Relaxed structures: Fr2LuAgBr6

In Fr2LuAgBr6, one Br atom in 18 was replaced by S, Cl or I. All runs used one cell of 30 atoms, in which the atoms and the lattice relaxed.

Fr2LuAgBr6 (I4/mmm), relaxed in r2SCAN:
{"group": "I4/mmm", "cell": {"a": 7.933, "c": 11.217}, "sites": [["Ag", "2a", 0, 0, 0], ["Br", "4e", 0, 0, 0.2561], ["Br", "8h", 0.2439, 0.2439, 0.5], ["Fr", "4d", 0, 0.5, 0.25], ["Lu", "2b", 0, 0, 0.5]]}

Fr2LuAgBr6 (I4/mmm), relaxed in PBEsol:
{"group": "I4/mmm", "cell": {"a": 7.81, "c": 11.043}, "sites": [["Ag", "2a", 0, 0, 0], ["Br", "4e", 0, 0, 0.2539], ["Br", "8h", 0.246, 0.246, 0.5], ["Fr", "4d", 0, 0.5, 0.25], ["Lu", "2b", 0, 0, 0.5]]}

Fr2LuAgBr6 (I4/mmm), relaxed in r2SCAN+D4:
{"group": "I4/mmm", "cell": {"a": 7.89, "c": 11.155}, "sites": [["Ag", "2a", 0, 0, 0], ["Br", "4e", 0, 0, 0.2553], ["Br", "8h", 0.2447, 0.2447, 0.5], ["Fr", "4d", 0, 0.5, 0.25], ["Lu", "2b", 0, 0, 0.5]]}

S substituting for Br in Fr2LuAgBr6 (I4/mmm), 1 in 18, spin-polarized, relaxed in r2SCAN:
30
Lattice="0 -5.6294 -5.6294 0 -5.6294 5.6294 -16.6128 -5.6294 0" pbc="T T T"
Br -11.156 -11.259 -2.883
Br -5.528 -5.629 -2.89
Fr -13.897 -8.444 -2.815
Fr -8.314 -8.444 -2.815
Fr -2.765 -8.444 -2.815
Br -0.027 -5.629 -2.742
Br -11.156 -14.141 0
Br -13.89 -11.259 0
Ag -11.042 -11.259 0
Br -8.247 -11.259 0
Lu -5.466 -11.259 0
Br -2.741 -11.259 0
Br -5.528 -8.519 0
Br -11.156 -8.376 0
Br -0.027 -8.372 0
Ag -16.209 -5.629 0
S -13.745 -5.629 0
Lu -11.132 -5.629 0
Br -8.376 -5.629 0
Ag -5.567 -5.629 0
Br -2.742 -5.629 0
Lu -0.011 -5.629 0
Br -0.027 -2.887 0
Br -5.528 -2.739 0
Br -0.027 -5.629 2.742
Fr -13.897 -8.444 2.815
Fr -8.314 -8.444 2.815
Fr -2.765 -8.444 2.815
Br -11.156 -11.259 2.883
Br -5.528 -5.629 2.89

S substituting for Br in Fr2LuAgBr6 (I4/mmm), 1 in 18, spin-polarized, relaxed in PBEsol:
30
Lattice="0 -5.5362 -5.5362 0 -5.5362 5.5362 -16.287 -5.5362 0" pbc="T T T"
Br -10.919 -11.072 -2.806
Fr -13.611 -8.304 -2.768
Fr -8.159 -8.304 -2.768
Fr -2.705 -8.304 -2.768
Br -5.399 -5.536 -2.821
Br -0.042 -5.536 -2.714
Br -10.919 -13.879 0
Br -13.603 -11.072 0
Ag -10.814 -11.072 0
Br -8.077 -11.072 0
Lu -5.34 -11.072 0
Br -2.62 -11.072 0
Br -5.399 -8.357 0
Br -10.919 -8.266 0
Br -0.042 -8.25 0
Ag -15.936 -5.536 0
S -13.528 -5.536 0
Lu -10.979 -5.536 0
Br -8.213 -5.536 0
Ag -5.491 -5.536 0
Br -2.726 -5.536 0
Lu -0.014 -5.536 0
Br -0.042 -2.822 0
Br -5.399 -2.715 0
Br -0.042 -5.536 2.714
Br -10.919 -11.072 2.806
Fr -13.611 -8.304 2.768
Fr -8.159 -8.304 2.768
Fr -2.705 -8.304 2.768
Br -5.399 -5.536 2.821

S substituting for Br in Fr2LuAgBr6 (I4/mmm), 1 in 18, spin-polarized, relaxed in r2SCAN+D4:
30
Lattice="0 -5.575 -5.575 0 -5.575 5.575 -16.6718 -5.575 0" pbc="T T T"
Br -11.19 -11.15 -2.836
Fr -13.954 -8.362 -2.787
Fr -8.335 -8.362 -2.787
Fr -2.79 -8.362 -2.787
Br -5.568 -5.575 -2.845
Br -0.041 -5.575 -2.735
Br -11.19 -13.986 0
Br -13.957 -11.15 0
Ag -11.07 -11.15 0
Br -8.269 -11.15 0
Lu -5.497 -11.15 0
Br -2.79 -11.15 0
Br -5.568 -8.42 0
Br -11.19 -8.314 0
Br -0.041 -8.31 0
Ag -16.186 -5.575 0
S -13.745 -5.575 0
Lu -11.147 -5.575 0
Br -8.406 -5.575 0
Ag -5.563 -5.575 0
Br -2.739 -5.575 0
Lu -0.01 -5.575 0
Br -0.041 -2.84 0
Br -5.568 -2.73 0
Br -0.041 -5.575 2.735
Br -11.19 -11.15 2.836
Fr -13.954 -8.362 2.787
Fr -8.335 -8.362 2.787
Fr -2.79 -8.362 2.787
Br -5.568 -5.575 2.845

Cl substituting for Br in Fr2LuAgBr6 (I4/mmm), 1 in 18, relaxed in r2SCAN:
30
Lattice="0 -5.6083 -5.6083 0 -5.6083 5.6083 -16.7215 -5.6083 0" pbc="T T T"
Br -11.189 -11.217 -2.868
Br -5.57 -5.608 -2.867
Fr -13.934 -8.412 -2.804
Fr -8.38 -8.412 -2.804
Fr -2.781 -8.412 -2.804
Br -16.697 -11.217 -2.749
Br -11.189 -14.084 0
Br -16.697 -13.965 0
Lu -16.71 -11.217 0
Br -13.985 -11.217 0
Ag -11.14 -11.217 0
Br -8.304 -11.217 0
Lu -5.559 -11.217 0
Br -2.822 -11.217 0
Br -16.697 -8.468 0
Br -5.57 -8.475 0
Br -11.189 -8.349 0
Ag -16.619 -5.608 0
Cl -13.804 -5.608 0
Lu -11.236 -5.608 0
Br -8.465 -5.608 0
Ag -5.61 -5.608 0
Br -2.722 -5.608 0
Br -5.57 -2.741 0
Br -16.697 -11.217 2.749
Fr -13.934 -8.412 2.804
Fr -8.38 -8.412 2.804
Fr -2.781 -8.412 2.804
Br -11.189 -11.217 2.868
Br -5.57 -5.608 2.867

Cl substituting for Br in Fr2LuAgBr6 (I4/mmm), 1 in 18, relaxed in PBEsol:
30
Lattice="0 -5.5193 -5.5193 0 -5.5193 5.5193 -16.4647 -5.5193 0" pbc="T T T"
Br -11.009 -11.039 -2.804
Fr -13.72 -8.279 -2.76
Fr -8.249 -8.279 -2.76
Fr -2.738 -8.279 -2.76
Br -5.487 -5.519 -2.803
Br -16.443 -11.039 -2.723
Br -16.443 -13.762 0
Br -11.009 -13.843 0
Lu -16.456 -11.039 0
Br -13.756 -11.039 0
Ag -10.973 -11.039 0
Br -8.193 -11.039 0
Lu -5.475 -11.039 0
Br -2.76 -11.039 0
Br -16.443 -8.315 0
Br -5.487 -8.322 0
Br -11.009 -8.234 0
Ag -16.374 -5.519 0
Cl -13.616 -5.519 0
Lu -11.061 -5.519 0
Br -8.316 -5.519 0
Ag -5.518 -5.519 0
Br -2.701 -5.519 0
Br -5.487 -2.717 0
Br -16.443 -11.039 2.723
Br -11.009 -11.039 2.804
Fr -13.72 -8.279 2.76
Fr -8.249 -8.279 2.76
Fr -2.738 -8.279 2.76
Br -5.487 -5.519 2.803

Cl substituting for Br in Fr2LuAgBr6 (I4/mmm), 1 in 18, relaxed in r2SCAN+D4:
30
Lattice="0 -5.5806 -5.5806 0 -5.5806 5.5806 -16.6327 -5.5806 0" pbc="T T T"
Br -11.13 -11.161 -2.848
Fr -13.86 -8.371 -2.79
Fr -8.336 -8.371 -2.79
Fr -2.767 -8.371 -2.79
Br -5.541 -5.581 -2.847
Br -16.608 -11.161 -2.74
Br -11.13 -14.009 0
Br -16.608 -13.901 0
Lu -16.621 -11.161 0
Br -13.906 -11.161 0
Ag -11.079 -11.161 0
Br -8.264 -11.161 0
Lu -5.526 -11.161 0
Br -2.798 -11.161 0
Br -16.608 -8.421 0
Br -5.541 -8.428 0
Br -11.13 -8.313 0
Ag -16.524 -5.581 0
Cl -13.739 -5.581 0
Lu -11.177 -5.581 0
Br -8.416 -5.581 0
Ag -5.582 -5.581 0
Br -2.714 -5.581 0
Br -5.541 -2.734 0
Br -16.608 -11.161 2.74
Br -11.13 -11.161 2.848
Fr -13.86 -8.371 2.79
Fr -8.336 -8.371 2.79
Fr -2.767 -8.371 2.79
Br -5.541 -5.581 2.847

I substituting for Br in Fr2LuAgBr6 (I4/mmm), 1 in 18, relaxed in r2SCAN:
30
Lattice="0 -5.624 -5.624 0 -5.624 5.624 -16.98 -5.624 0" pbc="T T T"
Br -11.252 -11.248 -2.879
Br -5.665 -5.624 -2.88
Fr -14.154 -8.436 -2.812
Fr -8.456 -8.436 -2.812
Fr -2.843 -8.436 -2.812
Br -0.051 -5.624 -2.732
Br -11.252 -14.126 0
Br -14.239 -11.248 0
Ag -11.333 -11.248 0
Br -8.418 -11.248 0
Lu -5.681 -11.248 0
Br -2.931 -11.248 0
Ag -0.125 -11.248 0
Br -5.665 -8.504 0
Br -11.252 -8.369 0
Br -0.051 -8.356 0
I -14.172 -5.624 0
Lu -11.191 -5.624 0
Br -8.481 -5.624 0
Ag -5.604 -5.624 0
Br -2.78 -5.624 0
Lu -0.027 -5.624 0
Br -0.051 -2.892 0
Br -5.665 -2.744 0
Br -0.051 -5.624 2.732
Fr -14.154 -8.436 2.812
Fr -8.456 -8.436 2.812
Fr -2.843 -8.436 2.812
Br -11.252 -11.248 2.879
Br -5.665 -5.624 2.88

I substituting for Br in Fr2LuAgBr6 (I4/mmm), 1 in 18, relaxed in PBEsol:
30
Lattice="0 -5.5352 -5.5352 0 -5.5352 5.5352 -16.7057 -5.5352 0" pbc="T T T"
Br -11.077 -11.07 -2.814
Fr -13.926 -8.303 -2.768
Fr -8.322 -8.303 -2.768
Fr -2.795 -8.303 -2.768
Br -5.574 -5.535 -2.815
Br -0.048 -5.535 -2.709
Br -11.077 -13.884 0
Br -13.983 -11.07 0
Ag -11.148 -11.07 0
Br -8.305 -11.07 0
Lu -5.591 -11.07 0
Br -2.866 -11.07 0
Ag -0.121 -11.07 0
Br -11.077 -8.256 0
Br -5.574 -8.35 0
Br -0.048 -8.245 0
I -13.96 -5.535 0
Lu -11.009 -5.535 0
Br -8.322 -5.535 0
Ag -5.513 -5.535 0
Br -2.751 -5.535 0
Lu -0.02 -5.535 0
Br -0.048 -2.826 0
Br -5.574 -2.72 0
Br -0.048 -5.535 2.709
Br -11.077 -11.07 2.814
Fr -13.926 -8.303 2.768
Fr -8.322 -8.303 2.768
Fr -2.795 -8.303 2.768
Br -5.574 -5.535 2.815

I substituting for Br in Fr2LuAgBr6 (I4/mmm), 1 in 18, relaxed in r2SCAN+D4:
30
Lattice="0 -5.5942 -5.5942 0 -5.5942 5.5942 -16.8945 -5.5942 0" pbc="T T T"
Br -11.195 -11.188 -2.857
Br -5.637 -5.594 -2.856
Fr -14.082 -8.391 -2.797
Fr -8.413 -8.391 -2.797
Fr -2.829 -8.391 -2.797
Br -0.05 -5.594 -2.724
Br -11.195 -14.046 0
Br -14.162 -11.188 0
Ag -11.278 -11.188 0
Br -8.386 -11.188 0
Lu -5.654 -11.188 0
Br -2.91 -11.188 0
Ag -0.124 -11.188 0
Br -5.637 -8.45 0
Br -11.195 -8.331 0
Br -0.05 -8.319 0
I -14.103 -5.594 0
Lu -11.134 -5.594 0
Br -8.433 -5.594 0
Ag -5.577 -5.594 0
Br -2.771 -5.594 0
Lu -0.025 -5.594 0
Br -0.05 -2.87 0
Br -5.637 -2.738 0
Br -0.05 -5.594 2.724
Fr -14.082 -8.391 2.797
Fr -8.413 -8.391 2.797
Fr -2.829 -8.391 2.797
Br -11.195 -11.188 2.857
Br -5.637 -5.594 2.856
